Relaxed structures: P-3m1 SnS2(0001) on P-3m1 MgI2(0001)

4 cells of SnS2(0001) on 3 of MgI2(0001), with [2-1-10] along [1-100]; the film is strained by −1.8% and −1.8% in the plane and +1.5% along its normal. The learned potential PET-MAD placed the film on the substrate, for up to three pairs of terminations. DFT then relaxed up to 6 Å on each side of the interface, with the rest of the substrate held and the rest of the film rigid, and the same atoms of each slab alone.

The interface (18 I, 9 Mg, 32 S and 16 Sn atoms), relaxed in r2SCAN+rVV10:
75
Lattice="0 7.1972 0 -6.233 -3.5986 0 0 0 56" pbc="T T F"
I -2.08 1.196 7.219
I -4.158 4.794 7.219
I -0.003 4.794 7.219
Mg -4.16 -0.006 8.873
Mg -2.083 3.593 8.873
Mg -0.005 7.192 8.873
I -4.16 2.395 10.534
I -0.005 2.395 10.534
I -2.083 5.993 10.534
I -4.155 -2.399 14.054
I -2.078 1.2 14.054
I 0 4.798 14.054
Mg -4.155 0 15.719
Mg 0 0 15.719
Mg -2.078 3.599 15.719
I -2.078 -1.2 17.385
I -4.155 2.399 17.385
I 0 2.399 17.385
I -4.163 -2.396 20.897
I -2.093 1.205 20.888
I -0.009 4.798 20.897
Mg -0.009 0.003 22.549
Mg -4.165 0.007 22.561
Mg -2.091 3.598 22.561
I -2.08 -1.182 24.218
I -4.166 2.402 24.237
I -0.02 2.387 24.22
S -5.626 -0.306 27.808
S -2.516 1.472 27.794
S -5.646 3.279 27.796
S -2.525 5.065 27.808
Sn -3.557 -0.322 29.292
Sn -0.442 1.48 29.281
Sn -3.561 3.274 29.283
Sn -0.443 5.078 29.294
S -4.601 -2.122 30.772
S -1.482 -0.32 30.776
S -4.595 1.483 30.776
S -1.481 3.273 30.772
S -5.642 -0.323 33.84
S -2.525 1.477 33.84
S -5.642 3.276 33.84
S -2.525 5.075 33.84
Sn -3.565 -0.323 35.328
Sn -0.449 1.476 35.328
Sn -3.565 3.276 35.328
Sn -0.449 5.075 35.328
S -4.605 -2.123 36.813
S -1.488 -0.323 36.813
S -4.605 1.476 36.813
S -1.488 3.275 36.813
S -5.642 -0.323 39.855
S -2.525 1.477 39.855
S -5.642 3.276 39.855
S -2.525 5.075 39.855
Sn -3.565 -0.323 41.343
Sn -0.449 1.476 41.343
Sn -3.565 3.276 41.343
Sn -0.449 5.075 41.343
S -4.605 -2.123 42.829
S -1.488 -0.323 42.829
S -4.605 1.476 42.829
S -1.488 3.275 42.829
S -5.641 -0.322 45.859
S -2.525 1.477 45.859
S -5.641 3.276 45.859
S -2.525 5.076 45.859
Sn -3.563 -0.322 47.346
Sn -0.446 1.477 47.346
Sn -3.563 3.277 47.346
Sn -0.446 5.076 47.346
S -4.603 -2.122 48.833
S -1.486 -0.323 48.833
S -4.603 1.476 48.833
S -1.486 3.275 48.833

The strained slab of P-3m1 SnS2(0001) alone (32 S and 16 Sn atoms), relaxed in r2SCAN+rVV10:
48
Lattice="0 7.1972 0 -6.233 -3.5986 0 0 0 34.56" pbc="T T F"
S -5.639 -0.318 6.782
S -2.522 1.481 6.783
S -5.639 3.282 6.782
S -2.524 5.079 6.782
Sn -3.561 -0.318 8.27
Sn -0.443 1.482 8.27
Sn -3.56 3.281 8.27
Sn -0.443 5.08 8.269
S -4.6 -2.119 9.757
S -1.484 -0.321 9.755
S -4.601 1.481 9.756
S -1.483 3.28 9.755
S -5.647 -0.327 12.785
S -2.531 1.472 12.785
S -5.647 3.272 12.785
S -2.531 5.071 12.785
Sn -3.571 -0.327 14.273
Sn -0.454 1.472 14.273
Sn -3.571 3.271 14.273
Sn -0.454 5.071 14.273
S -4.611 -2.127 15.759
S -1.494 -0.328 15.759
S -4.611 1.472 15.759
S -1.494 3.271 15.759
S -5.647 -0.327 18.8
S -2.531 1.472 18.8
S -5.647 3.272 18.8
S -2.531 5.071 18.8
Sn -3.571 -0.327 20.288
Sn -0.454 1.472 20.288
Sn -3.571 3.271 20.288
Sn -0.454 5.071 20.288
S -4.611 -2.127 21.774
S -1.494 -0.328 21.774
S -4.611 1.472 21.774
S -1.494 3.271 21.774
S -5.647 -0.326 24.804
S -2.531 1.473 24.804
S -5.647 3.272 24.804
S -2.531 5.071 24.804
Sn -3.568 -0.326 26.291
Sn -0.452 1.473 26.291
Sn -3.568 3.272 26.291
Sn -0.452 5.072 26.291
S -4.609 -2.127 27.778
S -1.492 -0.327 27.778
S -4.609 1.472 27.778
S -1.492 3.271 27.778
